Relaxed structures from a DFT study of a free-standing (001) film of 6 cation layers cut from polar orthorhombic (Pca21) HfO2; polar axis c, 1×2 cell, with 2 × (OH⁻ added on the positive face and H⁺ added on the negative face), doped with 1 Ca for Hf and 1 O vacancy per 52 Å² cell

They can include metastable forms, forms that only their symmetry keeps from distorting, and reference structures, such as a clean host or a free molecule. Many lattices were held, and may come from another functional. Learned potentials proposed many of the starting structures, and made any amorphous part.

A film (1 Ca, 4 H, 23 Hf and 49 O atoms), relaxed in r2SCAN+rVV10:
77
Lattice="5.0147 0 0 0 10.4495 0 0 0 30.6" pbc="T T F"
H 1.585 2.015 6.991
O 2.202 1.384 7.391
O 2.742 4.244 7.449
H 3.503 4.864 7.398
O 4.702 6.073 8.062
O 0.624 8.707 8.12
O 0.333 3.308 8.274
O 4.414 0.706 8.716
Hf 3.568 2.554 8.692
Hf 1.228 4.994 8.741
Hf 1.23 0.049 8.772
Hf 4.09 7.778 8.878
O 2.41 6.597 9.733
O 2.813 9.244 9.728
O 2.213 1.439 9.987
O 2.73 3.963 9.988
O 0.458 4.72 10.661
O 4.751 7.288 10.658
O 0.528 9.882 10.707
O 4.555 2.223 10.804
Hf 3.762 0.358 11.08
Hf 1.562 8.138 11.136
Hf 3.673 5.454 11.2
Hf 1.373 2.891 11.291
O 2.885 9.291 12.343
O 2.375 1.442 12.445
O 2.389 6.686 12.396
O 2.782 4.098 12.502
O 4.728 0.754 13.027
O 4.706 5.947 13.038
O 0.557 8.543 13.049
O 0.527 3.368 13.21
Hf 1.432 10.342 13.635
Hf 3.781 2.497 13.676
Hf 3.815 7.749 13.665
Hf 1.4 5.177 13.776
O 2.423 1.31 14.914
O 2.844 9.162 14.947
O 2.853 3.942 15.008
O 2.415 6.553 14.97
O 4.776 7.174 15.436
O 4.748 2.018 15.537
O 0.457 9.89 15.457
O 0.462 4.61 15.702
Hf 1.511 2.82 16.09
Hf 1.424 8.114 16.135
Hf 3.754 0.273 16.239
Hf 3.753 5.534 16.306
O 2.352 1.538 17.398
O 2.343 6.791 17.532
O 2.675 9.369 17.574
O 2.615 4.073 17.668
O 0.201 8.656 17.7
O 4.732 0.999 18.006
O 4.768 6.108 17.992
Hf 3.704 7.896 18.84
Hf 1.097 10.137 18.781
Hf 3.521 2.433 18.899
Hf 1.406 5.379 18.928
O 0.066 3.765 19.426
O 2.151 1.15 19.837
O 2.905 6.359 20.019
O 2.269 8.979 20.134
O 4.728 9.312 20.082
O 2.549 3.705 20.376
O 0.427 6.23 20.554
O 4.524 1.498 20.675
Hf 4.065 4.924 21.123
Hf 3.289 10.427 21.203
Hf 1.154 2.453 21.312
Ca 1.787 7.46 21.754
O 0.173 3.822 22.321
O 2.12 1.151 22.409
O 3.066 5.805 22.696
O 3.34 9.028 22.736
H 3.169 5.406 23.562
H 3.184 9.399 23.609

A film (1 Ca, 4 H, 23 Hf and 49 O atoms), relaxed in r2SCAN+rVV10:
77
Lattice="5.0147 0 0 0 10.4495 0 0 0 30.5" pbc="T T F"
H 1.486 1.899 7.006
O 2.111 1.263 7.387
O 2.665 4.116 7.436
H 3.427 4.735 7.389
O 4.624 5.951 8.066
O 0.569 8.568 8.142
O 0.259 3.184 8.279
O 4.337 0.572 8.669
Hf 3.492 2.419 8.681
Hf 1.158 4.872 8.733
Hf 1.15 10.376 8.769
Hf 4.014 7.656 8.882
O 2.335 6.473 9.723
O 2.741 9.123 9.743
O 2.144 1.305 9.986
O 2.657 3.838 9.97
O 0.386 4.6 10.66
O 4.671 7.167 10.665
O 0.443 9.767 10.71
O 4.479 2.073 10.789
Hf 3.675 0.225 11.097
Hf 1.478 8.022 11.136
Hf 3.595 5.33 11.19
Hf 1.289 2.763 11.273
O 2.307 6.563 12.369
O 2.797 9.167 12.35
O 2.282 1.312 12.454
O 2.705 3.958 12.464
O 4.626 0.607 13.086
O 4.604 5.837 13.069
O 0.476 8.432 13.078
O 0.412 3.245 13.157
Hf 3.676 2.378 13.691
Hf 1.33 5.038 13.721
Hf 3.726 7.642 13.668
Hf 1.367 10.232 13.666
O 2.738 3.824 14.945
O 2.314 6.458 14.92
O 2.76 9.052 14.925
O 2.309 1.205 14.954
O 4.655 7.146 15.543
O 4.652 1.908 15.56
O 0.406 4.544 15.592
O 0.435 9.755 15.578
Hf 3.719 0.147 16.18
Hf 1.375 2.762 16.197
Hf 3.656 5.366 16.195
Hf 1.364 7.977 16.193
O 2.697 3.966 17.443
O 2.274 6.571 17.442
O 2.359 1.334 17.453
O 2.768 9.171 17.456
O 4.609 5.894 18.03
O 4.68 0.607 18.099
O 0.357 3.233 18.052
O 0.386 8.513 18.151
Hf 1.463 10.296 18.628
Hf 1.289 4.997 18.666
Hf 3.668 7.612 18.745
Hf 3.718 2.356 18.822
O 2.645 3.826 19.899
O 2.266 6.348 19.906
O 2.155 1.235 19.98
O 2.517 9.004 20.045
O 4.611 1.893 20.622
O 0.249 4.519 20.649
O 4.601 7.136 20.569
Hf 1.373 2.803 21.177
Hf 1.356 7.763 21.213
Hf 3.412 5.284 21.298
Ca 3.531 0.163 21.495
O 0.511 9.475 22.028
O 2.536 3.922 22.416
O 2.479 6.779 22.416
H 0.967 10.236 22.453
O 1.794 1.295 22.665
H 2.009 1.737 23.494

A film (1 Ca, 4 H, 23 Hf and 49 O atoms), relaxed in r2SCAN+rVV10:
77
Lattice="5.0147 0 0 0 10.4495 0 0 0 30.7" pbc="T T F"
H 1.519 1.845 7.014
O 2.137 1.214 7.413
H 3.444 4.691 7.413
O 2.682 4.072 7.461
O 4.642 5.907 8.092
O 0.578 8.531 8.162
O 0.278 3.141 8.313
O 4.355 0.533 8.717
Hf 3.509 2.38 8.711
Hf 1.177 4.83 8.761
Hf 1.168 10.332 8.798
Hf 4.031 7.612 8.909
O 2.353 6.432 9.752
O 2.756 9.079 9.766
O 2.159 1.267 10.011
O 2.677 3.799 9.996
O 0.407 4.562 10.691
O 4.69 7.125 10.691
O 0.465 9.723 10.74
O 4.493 2.039 10.826
Hf 3.695 0.185 11.12
Hf 3.617 5.289 11.22
Hf 1.498 7.978 11.165
Hf 1.308 2.722 11.302
O 2.331 6.522 12.402
O 2.82 9.122 12.376
O 2.299 1.268 12.477
O 2.726 3.917 12.486
O 4.646 0.566 13.103
O 4.625 5.796 13.111
O 0.497 8.383 13.102
O 0.437 3.207 13.193
Hf 3.7 2.335 13.711
Hf 3.747 7.603 13.704
Hf 1.379 10.187 13.688
Hf 1.361 5 13.751
O 2.773 9.014 14.948
O 2.326 1.161 14.971
O 2.769 3.788 14.959
O 2.34 6.42 14.957
O 4.664 1.873 15.585
O 0.449 4.516 15.637
O 4.673 7.108 15.602
O 0.428 9.702 15.583
Hf 3.712 0.109 16.216
Hf 1.408 2.699 16.214
Hf 3.697 5.32 16.217
Hf 1.39 7.96 16.219
O 2.763 3.904 17.437
O 2.363 1.293 17.488
O 2.311 6.53 17.477
O 2.759 9.14 17.488
O 4.711 0.579 18.074
O 0.425 3.214 18.053
O 4.605 5.824 18.149
O 0.442 8.407 18.183
Hf 1.349 4.972 18.645
Hf 3.676 7.634 18.737
Hf 3.773 2.304 18.757
Hf 1.412 10.243 18.813
O 2.756 3.81 19.847
O 2.291 1.281 20.006
O 2.24 6.382 20.012
O 2.762 8.978 20.011
O 4.716 2.005 20.636
O 0.42 4.491 20.562
O 0.469 9.718 20.64
O 4.542 7.069 20.751
Hf 3.637 5.183 21.038
Hf 1.272 7.967 21.022
Hf 1.487 2.778 21.176
Ca 3.639 0.187 21.469
O 2.623 4.24 22.378
O 2.031 1.513 22.733
O 1.992 8.046 22.85
H 2.323 2.04 23.484
H 1.921 7.588 23.686

A film (1 Ca, 4 H, 23 Hf and 49 O atoms), relaxed in r2SCAN+rVV10:
77
Lattice="5.0147 0 0 0 10.4495 0 0 0 30.4" pbc="T T F"
H 1.556 1.917 6.976
O 2.179 1.282 7.36
O 2.736 4.135 7.408
H 3.497 4.754 7.361
O 4.693 5.972 8.041
O 0.642 8.586 8.117
O 0.327 3.204 8.247
O 4.405 0.589 8.634
Hf 3.563 2.437 8.653
Hf 1.227 4.891 8.703
Hf 1.217 10.397 8.742
Hf 4.085 7.678 8.857
O 2.404 6.494 9.692
O 2.809 9.143 9.716
O 2.722 3.855 9.942
O 2.212 1.323 9.961
O 0.452 4.621 10.628
O 4.738 7.192 10.644
O 4.547 2.093 10.747
O 0.509 9.786 10.685
Hf 3.743 0.248 11.071
Hf 1.552 8.044 11.105
Hf 1.351 2.783 11.243
Hf 3.659 5.349 11.16
O 2.374 6.584 12.333
O 2.865 9.192 12.32
O 2.344 1.336 12.434
O 2.765 3.979 12.439
O 4.675 5.865 13.027
O 4.69 0.631 13.054
O 0.461 3.266 13.12
O 0.564 8.456 13.076
Hf 3.811 7.665 13.621
Hf 3.73 2.4 13.681
Hf 1.385 5.043 13.691
Hf 1.426 10.275 13.65
O 2.355 1.225 14.945
O 2.78 3.845 14.93
O 2.397 6.481 14.863
O 2.839 9.084 14.876
O 4.705 1.92 15.517
O 4.719 7.183 15.521
O 0.439 4.581 15.554
O 0.478 9.756 15.611
Hf 1.49 7.977 16.052
Hf 3.759 0.191 16.201
Hf 1.414 2.79 16.193
Hf 3.701 5.4 16.202
O 2.696 4.029 17.43
O 2.241 6.626 17.392
O 2.711 9.191 17.438
O 2.394 1.388 17.457
O 0.333 3.272 17.979
O 4.6 5.989 18.015
O 4.705 0.641 18.06
Hf 1.25 5.027 18.636
Hf 1.477 10.358 18.709
Hf 3.738 2.387 18.848
Hf 3.581 7.666 18.823
O 0.381 8.588 18.802
O 2.604 3.849 19.884
O 2.183 6.395 19.864
O 2.161 1.31 20
O 2.632 9.106 20.041
O 0.18 4.513 20.533
O 4.608 1.939 20.626
O 4.413 7.073 20.685
Hf 1.102 8.036 20.988
Hf 1.346 2.822 21.203
Hf 3.381 5.309 21.166
Ca 3.492 0.189 21.637
O 0.447 9.611 21.779
O 2.406 4.175 22.417
O 2.248 6.948 22.378
O 1.951 1.594 22.76
H 1.932 6.594 23.213
H 2.284 2.208 23.424

A film (1 Ca, 4 H, 23 Hf and 49 O atoms), relaxed in r2SCAN+rVV10:
77
Lattice="5.0147 0 0 0 10.4495 0 0 0 30.7" pbc="T T F"
H 1.461 1.979 7.016
O 2.083 1.345 7.405
H 3.395 4.817 7.405
O 2.633 4.198 7.453
O 4.593 6.032 8.081
O 0.534 8.653 8.157
O 0.227 3.265 8.295
O 4.305 0.656 8.693
Hf 3.461 2.503 8.699
Hf 1.126 4.953 8.75
Hf 1.118 0.01 8.786
Hf 3.98 7.737 8.895
O 2.303 6.555 9.732
O 2.709 9.206 9.754
O 2.112 1.389 10.005
O 2.624 3.919 9.986
O 0.356 4.681 10.679
O 4.638 7.25 10.677
O 0.413 9.854 10.727
O 4.447 2.159 10.808
Hf 3.645 0.311 11.112
Hf 1.446 8.106 11.146
Hf 3.564 5.41 11.203
Hf 1.257 2.843 11.294
O 2.276 6.645 12.377
O 2.767 9.25 12.36
O 2.252 1.396 12.477
O 2.674 4.038 12.477
O 4.595 0.697 13.104
O 4.572 5.914 13.083
O 0.446 8.516 13.079
O 0.383 3.321 13.191
Hf 3.644 2.458 13.718
Hf 1.306 5.123 13.733
Hf 3.697 7.727 13.673
Hf 1.328 10.312 13.679
O 2.713 3.911 14.949
O 2.288 6.546 14.924
O 2.724 9.141 14.929
O 2.273 1.281 14.981
O 4.637 7.227 15.526
O 4.592 1.999 15.639
O 0.397 4.625 15.617
O 0.373 9.845 15.576
Hf 3.649 0.203 16.233
Hf 1.346 2.827 16.203
Hf 3.653 5.473 16.176
Hf 1.342 8.082 16.202
O 2.72 4.032 17.422
O 2.282 6.656 17.45
O 2.276 1.418 17.505
O 2.697 9.252 17.464
O 4.605 5.956 18.021
O 0.397 3.321 18.105
O 0.355 8.568 18.07
O 4.59 0.708 18.201
Hf 1.318 5.162 18.631
Hf 3.67 2.514 18.683
Hf 3.686 7.682 18.82
Hf 1.346 10.278 18.76
O 2.701 3.957 19.849
O 2.241 6.443 19.964
O 2.804 9.21 19.968
O 2.254 1.374 20.058
O 0.29 4.617 20.552
O 4.524 7.143 20.626
O 0.453 9.873 20.619
O 4.598 2.046 20.742
Hf 3.756 0.215 21.003
Hf 1.386 3.023 21.066
Hf 3.515 5.421 21.182
Ca 1.424 8.008 21.448
O 2.476 3.924 22.393
O 2.809 6.579 22.772
O 3.015 10.118 22.762
H 2.424 5.935 23.379
H 3.266 10.08 23.684

A film (1 Ca, 4 H, 23 Hf and 49 O atoms), relaxed in r2SCAN+rVV10:
77
Lattice="5.0147 0 0 0 10.4495 0 0 0 30.4" pbc="T T F"
H 1.674 1.937 6.99
O 2.288 1.304 7.392
O 2.823 4.168 7.447
H 3.584 4.788 7.393
O 4.784 6.004 8.041
O 0.721 8.629 8.167
O 0.417 3.232 8.267
O 4.495 0.619 8.723
Hf 3.653 2.483 8.7
Hf 1.306 4.923 8.732
Hf 1.32 10.438 8.782
Hf 4.164 7.698 8.87
O 2.483 6.531 9.713
O 2.9 9.174 9.719
O 2.291 1.374 9.989
O 2.801 3.901 9.984
O 0.52 4.663 10.652
O 4.817 7.236 10.66
O 4.632 2.149 10.758
O 0.639 9.836 10.76
Hf 3.865 0.291 11.071
Hf 1.641 8.053 11.107
Hf 3.731 5.392 11.224
Hf 1.427 2.841 11.277
O 2.943 9.225 12.305
O 2.475 1.392 12.425
O 2.418 6.627 12.355
O 2.819 4.024 12.493
O 4.792 0.67 13.065
O 4.735 5.91 13.052
O 0.507 3.275 13.163
O 0.598 8.534 13.238
Hf 1.589 10.317 13.515
Hf 1.431 5.078 13.748
Hf 3.798 2.417 13.753
Hf 3.821 7.672 13.751
O 2.407 6.425 14.876
O 2.888 9.267 14.914
O 2.263 1.246 14.961
O 2.808 3.827 14.998
O 4.688 1.816 15.559
O 0.467 4.554 15.644
O 4.581 7.209 15.568
Hf 1.413 2.744 16.203
Hf 3.692 5.469 16.211
Hf 3.64 0.141 16.317
Ca 1.417 8.05 16.271
O 0.453 10.134 16.994
O 2.772 3.962 17.506
O 2.317 6.498 17.541
O 2.59 1.37 17.584
O 2.913 9.177 17.773
O 0.351 3.16 17.963
O 4.641 6.025 18.096
Hf 1.28 5.005 18.541
Hf 1.421 10.306 18.832
Hf 3.678 2.654 18.994
Hf 3.527 7.553 18.985
O 0.308 8.573 19.256
O 4.85 0.954 19.69
O 2.215 3.811 19.968
O 2.049 6.319 20.002
O 2.393 1.329 20.123
O 2.557 9.074 20.373
O 4.676 3.844 20.515
O 4.395 6.703 20.851
Hf 0.965 7.879 21.16
Hf 3.138 5.078 21.3
Hf 3.74 0.245 21.427
Hf 1.194 2.499 21.465
O 0.036 9.323 22.096
O 4.586 1.768 22.283
O 2.143 3.869 22.516
O 2.092 6.687 22.511
O 2.083 0.767 22.574
H 1.357 0.145 22.755
H 1.846 6.455 23.41

A film (1 Ca, 4 H, 23 Hf and 49 O atoms), relaxed in r2SCAN+rVV10:
77
Lattice="5.0147 0 0 0 10.4495 0 0 0 31.1" pbc="T T F"
H 1.88 1.478 7.023
O 2.115 1.296 7.938
H 3.181 5.036 7.925
O 2.426 4.432 8.071
O 4.986 9.134 8.238
O 4.729 6.292 8.474
O 4.979 3.512 8.677
Hf 3.27 2.694 9.122
Hf 1.007 10.431 9.255
Hf 0.931 5.076 9.447
Hf 4.071 7.864 9.51
O 4.463 1.147 9.796
O 2.502 9.202 10.082
O 2.48 6.561 10.351
O 2.077 1.37 10.559
O 2.57 3.877 10.598
O 0.058 9.31 10.833
O 4.987 6.761 11.001
O 0.143 4.19 11.234
Hf 3.604 0.265 11.55
Hf 3.588 5.376 11.797
Hf 1.461 8.044 11.763
Hf 1.342 2.713 12.055
O 0.06 1.164 12.592
O 2.902 9.166 12.734
O 2.665 1.44 13.033
O 2.324 6.602 13.004
O 2.699 4.026 13.103
O 0.4 8.493 13.453
O 4.663 5.866 13.587
O 0.51 3.32 13.893
Hf 3.771 7.703 14.258
Ca 1.339 10.413 14.278
Hf 3.729 2.544 14.391
Hf 1.349 5.153 14.413
O 2.504 1.353 15.616
O 2.835 3.926 15.604
O 2.448 6.493 15.56
O 2.904 9.075 15.562
O 4.865 1.814 15.998
O 4.85 7.083 16.007
O 0.488 4.562 16.291
O 0.468 9.736 16.309
Hf 3.762 0.157 16.824
Hf 1.464 2.764 16.825
Hf 1.458 8.033 16.791
Hf 3.758 5.461 16.874
O 2.401 1.376 18.107
O 2.822 3.979 18.097
O 2.401 6.618 18.095
O 2.849 9.22 18.226
O 4.771 0.753 18.607
O 0.463 8.413 18.581
O 0.443 3.278 18.702
O 4.685 5.957 18.755
Hf 3.755 2.404 19.35
Hf 1.391 5.074 19.291
Hf 1.37 10.227 19.299
Hf 3.785 7.727 19.511
O 2.341 1.209 20.61
O 2.703 3.805 20.553
O 2.303 6.374 20.595
O 4.97 9.486 20.646
O 2.486 9.08 20.966
O 4.743 1.755 21.344
O 0.251 4.391 21.306
O 4.608 7.013 21.371
Hf 1.502 2.78 21.84
Hf 3.466 5.272 21.849
Hf 3.765 0.088 21.898
Hf 0.97 8.206 22.059
O 2.307 1.139 23.132
O 2.529 4.006 23.074
O 2.259 6.909 23.143
O 4.89 9.423 23.17
H 2.393 1.291 24.077
H 2.148 6.658 24.064

A film (1 Ca, 4 H, 23 Hf and 49 O atoms), relaxed in r2SCAN+rVV10:
77
Lattice="5.0147 0 0 0 10.4495 0 0 0 31.1" pbc="T T F"
H 1.887 1.409 7.021
O 2.112 1.24 7.94
H 3.177 4.986 7.929
O 2.422 4.381 8.072
O 4.98 9.082 8.242
O 4.723 6.24 8.478
O 4.975 3.459 8.68
Hf 3.265 2.642 9.122
Hf 1 10.379 9.259
Hf 0.928 5.025 9.449
Hf 4.065 7.812 9.514
O 4.456 1.094 9.799
O 2.496 9.15 10.086
O 2.473 6.508 10.353
O 2.069 1.317 10.561
O 2.568 3.824 10.599
O 0.053 9.26 10.838
O 4.979 6.712 11.006
O 0.142 4.141 11.237
Hf 3.596 0.213 11.553
Hf 3.583 5.323 11.799
Hf 1.455 7.991 11.768
Hf 1.337 2.662 12.057
O 0.048 1.118 12.599
O 2.897 9.113 12.737
O 2.654 1.384 13.035
O 2.32 6.549 13.007
O 2.697 3.971 13.104
O 0.397 8.441 13.457
O 4.66 5.813 13.589
O 0.507 3.269 13.896
Hf 3.768 7.649 14.26
Ca 1.333 10.36 14.284
Hf 3.728 2.485 14.389
Hf 1.346 5.099 14.416
O 2.505 1.296 15.617
O 2.835 3.869 15.604
O 2.448 6.437 15.563
O 2.903 9.019 15.565
O 4.867 1.755 15.996
O 4.85 7.026 16.008
O 0.489 4.506 16.294
O 0.469 9.68 16.316
Hf 3.761 0.1 16.826
Hf 1.465 2.707 16.825
Hf 1.457 7.975 16.794
Hf 3.758 5.403 16.876
O 2.401 1.319 18.108
O 2.821 3.921 18.099
O 2.401 6.56 18.097
O 2.849 9.162 18.228
O 4.77 0.696 18.61
O 0.462 8.354 18.585
O 0.443 3.22 18.702
O 4.683 5.899 18.758
Hf 1.39 5.015 19.293
Hf 1.369 10.17 19.301
Hf 3.755 2.347 19.351
Hf 3.783 7.669 19.514
O 2.34 1.151 20.611
O 2.701 3.747 20.554
O 2.304 6.315 20.596
O 4.971 9.429 20.649
O 2.486 9.021 20.968
O 4.741 1.698 21.346
O 0.25 4.333 21.306
O 4.608 6.955 21.374
Hf 1.5 2.721 21.841
Hf 3.764 0.03 21.9
Hf 3.465 5.214 21.85
Hf 0.969 8.15 22.062
O 2.302 1.076 23.131
O 2.528 3.947 23.075
O 2.256 6.849 23.145
O 4.887 9.366 23.174
H 2.375 1.214 24.079
H 2.135 6.584 24.061

A film (1 Ca, 4 H, 23 Hf and 49 O atoms), relaxed in r2SCAN+rVV10:
77
Lattice="5.0147 0 0 0 10.4495 0 0 0 30" pbc="T T F"
H 4.007 4.821 6.984
H 3.554 10.335 6.993
O 4.539 3.982 7.135
O 2.842 9.674 7.093
O 3.366 6.314 7.199
O 4.839 1.127 7.786
O 0.488 8.487 7.813
Ca 1.215 5.524 7.942
Hf 3.628 7.908 8.218
Hf 1.217 10.277 8.326
Hf 3.986 2.775 8.651
O 2.357 1.434 9.332
O 2.514 4.035 9.343
O 2.247 6.707 9.524
O 2.652 9.226 9.595
O 0.037 4.312 9.822
O 4.654 7.141 9.982
O 0.319 9.859 10.197
O 4.638 1.959 10.426
Hf 3.552 5.522 10.617
Hf 1.379 2.918 10.74
Hf 3.58 0.222 10.801
Hf 1.295 8.063 10.756
O 2.678 4.066 11.944
O 2.223 1.42 11.97
O 2.252 6.641 12.018
O 2.684 9.245 12.068
O 4.626 5.959 12.491
O 0.373 3.37 12.639
O 0.344 8.549 12.647
O 4.543 0.679 12.73
Hf 3.653 2.498 13.231
Hf 1.294 5.132 13.266
Hf 3.642 7.691 13.26
Hf 1.29 10.319 13.286
O 2.259 1.305 14.503
O 2.697 3.909 14.499
O 2.295 6.5 14.533
O 2.716 9.119 14.58
O 4.597 2.008 15.101
O 4.653 7.166 15.06
O 0.356 4.623 15.158
O 0.377 9.837 15.15
Hf 3.645 0.234 15.749
Hf 1.315 2.84 15.747
Hf 3.631 5.463 15.802
Hf 1.317 8.037 15.768
O 2.278 1.435 17.013
O 2.674 4.037 17.031
O 2.276 6.673 17.06
O 2.724 9.286 17.179
O 4.652 0.795 17.54
O 0.32 8.506 17.495
O 0.319 3.353 17.638
O 4.564 6.009 17.698
Hf 1.265 10.298 18.248
Hf 3.634 2.458 18.254
Hf 1.264 5.134 18.256
Hf 3.658 7.781 18.443
O 2.248 1.275 19.532
O 2.613 3.865 19.486
O 2.189 6.441 19.553
O 4.876 9.54 19.587
O 2.384 9.143 19.907
O 0.162 4.458 20.245
O 4.653 1.811 20.274
O 4.504 7.073 20.3
Hf 3.675 0.146 20.832
Hf 1.407 2.838 20.772
Hf 3.368 5.332 20.787
Hf 0.871 8.259 20.996
O 2.434 4.062 22.009
O 2.209 1.198 22.058
O 2.162 6.969 22.089
O 4.79 9.48 22.109
H 2.293 1.349 23.003
H 2.065 6.736 23.016

A film (1 Ca, 4 H, 23 Hf and 49 O atoms), relaxed in r2SCAN+rVV10:
77
Lattice="5.0147 0 0 0 10.4495 0 0 0 30.1" pbc="T T F"
H 3.803 0.153 7.023
H 3.554 5.048 7.049
O 3.36 1.055 7.155
O 2.843 4.382 7.151
O 4.601 9.227 7.288
O 4.818 6.273 7.834
O 0.468 3.238 7.867
Ca 1.196 0.15 8.066
Hf 3.639 2.671 8.289
Hf 1.221 5.04 8.392
Hf 4.037 8.01 8.653
O 2.349 6.602 9.398
O 2.553 9.216 9.433
O 2.298 1.442 9.549
O 2.687 3.95 9.642
O 0.084 9.513 9.946
O 4.691 1.858 10
O 0.341 4.573 10.251
O 4.674 7.139 10.459
Hf 3.58 0.244 10.696
Hf 1.323 2.789 10.805
Hf 3.606 5.427 10.842
Hf 1.408 8.082 10.805
O 2.253 6.594 12.043
O 2.715 9.239 12.028
O 2.279 1.374 12.061
O 2.702 3.981 12.106
O 4.654 0.698 12.559
O 0.364 3.278 12.703
O 0.407 8.536 12.707
O 4.574 5.857 12.768
Hf 3.652 2.437 13.319
Hf 1.315 5.046 13.344
Hf 3.691 7.666 13.301
Hf 1.32 10.305 13.32
O 2.302 1.241 14.587
O 2.704 3.851 14.609
O 2.295 6.467 14.572
O 2.748 9.084 14.6
O 4.644 1.925 15.142
O 4.647 7.158 15.146
O 0.391 9.802 15.17
O 0.376 4.567 15.256
Hf 3.673 0.173 15.832
Hf 1.332 2.788 15.841
Hf 3.642 5.433 15.846
Hf 1.338 8.003 15.804
O 2.309 1.392 17.093
O 2.706 4.001 17.112
O 2.289 6.634 17.109
O 2.737 9.24 17.231
O 0.335 8.48 17.538
O 4.681 0.758 17.609
O 0.346 3.303 17.722
O 4.582 5.971 17.758
Hf 3.654 2.421 18.337
Hf 1.287 5.097 18.312
Hf 1.286 10.252 18.32
Hf 3.685 7.733 18.495
O 2.264 1.233 19.607
O 2.621 3.824 19.561
O 2.203 6.4 19.611
O 4.887 9.491 19.647
O 2.397 9.101 19.968
O 4.668 1.764 20.344
O 0.168 4.411 20.327
O 4.518 7.028 20.358
Hf 1.419 2.797 20.847
Hf 3.689 0.1 20.9
Hf 3.378 5.29 20.856
Hf 0.886 8.211 21.056
O 2.228 1.151 22.131
O 2.446 4.021 22.082
O 2.178 6.924 22.152
O 4.808 9.431 22.171
H 2.312 1.298 23.077
H 2.074 6.684 23.077

A film (1 Ca, 4 H, 23 Hf and 49 O atoms), relaxed in r2SCAN+rVV10:
77
Lattice="5.0147 0 0 0 10.4495 0 0 0 30" pbc="T T F"
H 3.549 4.993 6.988
H 4.005 9.931 6.985
O 2.838 4.331 7.09
O 4.537 9.091 7.136
O 3.362 0.971 7.199
O 0.484 3.145 7.806
O 4.835 6.235 7.783
Ca 1.214 0.181 7.944
Hf 3.624 2.566 8.216
Hf 1.212 4.933 8.321
Hf 3.985 7.883 8.65
O 2.354 6.542 9.332
O 2.516 9.144 9.35
O 2.244 1.366 9.525
O 2.645 3.883 9.59
O 0.038 9.42 9.824
O 4.653 1.797 9.98
O 0.309 4.511 10.189
O 4.639 7.065 10.422
Hf 3.552 0.181 10.62
Hf 1.379 8.024 10.742
Hf 1.29 2.722 10.756
Hf 3.575 5.33 10.795
O 2.254 1.303 12.014
O 2.22 6.526 11.976
O 2.686 9.17 11.954
O 2.671 3.909 12.059
O 4.626 0.623 12.501
O 0.375 8.475 12.629
O 0.335 3.212 12.657
O 4.541 5.783 12.717
Hf 3.663 7.596 13.234
Hf 3.626 2.361 13.263
Hf 1.285 4.978 13.292
Hf 1.295 10.241 13.258
O 2.275 1.171 14.533
O 2.269 6.401 14.509
O 2.721 9.014 14.532
O 2.679 3.782 14.553
O 4.619 1.855 15.086
O 4.622 7.091 15.079
O 0.365 9.731 15.106
O 0.353 4.501 15.204
Hf 1.312 7.934 15.741
Hf 3.648 0.102 15.771
Hf 1.308 2.718 15.784
Hf 3.616 5.365 15.785
O 2.284 1.321 17.035
O 2.264 6.564 17.046
O 2.682 3.931 17.053
O 2.711 9.169 17.166
O 4.656 0.686 17.548
O 0.309 8.41 17.474
O 0.323 3.231 17.664
O 4.557 5.902 17.696
Hf 1.262 5.027 18.25
Hf 3.63 2.351 18.277
Hf 1.261 10.182 18.258
Hf 3.659 7.663 18.433
O 2.239 1.162 19.547
O 2.596 3.753 19.5
O 2.178 6.329 19.548
O 4.862 9.42 19.585
O 2.372 9.03 19.904
O 4.643 1.692 20.283
O 0.143 4.34 20.266
O 4.494 6.956 20.295
Hf 3.663 0.028 20.838
Hf 1.394 2.726 20.786
Hf 3.353 5.219 20.794
Hf 0.861 8.14 20.993
O 2.422 3.95 22.021
O 2.203 1.079 22.069
O 2.153 6.852 22.089
O 4.783 9.359 22.108
H 2.286 1.224 23.015
H 2.05 6.613 23.014

A film (1 Ca, 4 H, 23 Hf and 49 O atoms), relaxed in r2SCAN+rVV10:
77
Lattice="5.0147 0 0 0 10.4495 0 0 0 30" pbc="T T F"
H 3.786 0.111 6.977
H 3.535 5.011 7.006
O 3.346 1.014 7.111
O 2.823 4.344 7.103
O 4.585 9.186 7.239
O 0.449 3.199 7.821
O 4.794 6.232 7.787
Ca 1.174 0.113 8.019
Hf 3.619 2.633 8.242
Hf 1.201 5.002 8.344
Hf 4.016 7.972 8.605
O 2.328 6.566 9.348
O 2.533 9.179 9.383
O 2.277 1.405 9.5
O 2.667 3.913 9.593
O 0.064 9.478 9.897
O 4.67 1.822 9.954
O 0.322 4.538 10.204
O 4.652 7.104 10.411
Hf 3.559 0.208 10.647
Hf 1.303 2.753 10.756
Hf 3.586 5.39 10.793
Hf 1.387 8.046 10.756
O 2.258 1.338 12.011
O 2.232 6.558 11.992
O 2.694 9.203 11.977
O 2.681 3.945 12.057
O 4.631 0.662 12.51
O 0.344 3.242 12.654
O 4.552 5.821 12.719
O 0.386 8.5 12.658
Hf 3.67 7.631 13.25
Hf 3.631 2.402 13.268
Hf 1.294 5.011 13.293
Hf 1.299 10.27 13.269
O 2.28 1.208 14.535
O 2.273 6.434 14.519
O 2.727 9.05 14.548
O 2.683 3.818 14.558
O 4.622 1.892 15.092
O 4.625 7.125 15.095
O 0.37 9.769 15.119
O 0.355 4.534 15.204
Hf 3.651 0.14 15.78
Hf 1.31 2.754 15.789
Hf 3.621 5.399 15.794
Hf 1.316 7.969 15.751
O 2.288 1.358 17.041
O 2.684 3.968 17.059
O 2.268 6.601 17.057
O 2.716 9.206 17.177
O 0.314 8.445 17.486
O 4.659 0.724 17.556
O 0.325 3.269 17.669
O 4.561 5.937 17.705
Hf 3.633 2.388 18.284
Hf 1.265 5.063 18.259
Hf 1.265 10.219 18.266
Hf 3.662 7.699 18.441
O 2.6 3.79 19.507
O 2.243 1.199 19.554
O 2.181 6.367 19.558
O 4.867 9.458 19.594
O 2.377 9.067 19.914
O 4.647 1.73 20.291
O 0.147 4.378 20.273
O 4.497 6.995 20.304
Hf 3.668 0.066 20.847
Hf 1.398 2.764 20.793
Hf 3.357 5.257 20.802
Hf 0.866 8.177 21.001
O 2.426 3.988 22.028
O 2.207 1.119 22.077
O 2.157 6.89 22.097
O 4.788 9.397 22.117
H 2.292 1.266 23.023
H 2.054 6.651 23.023
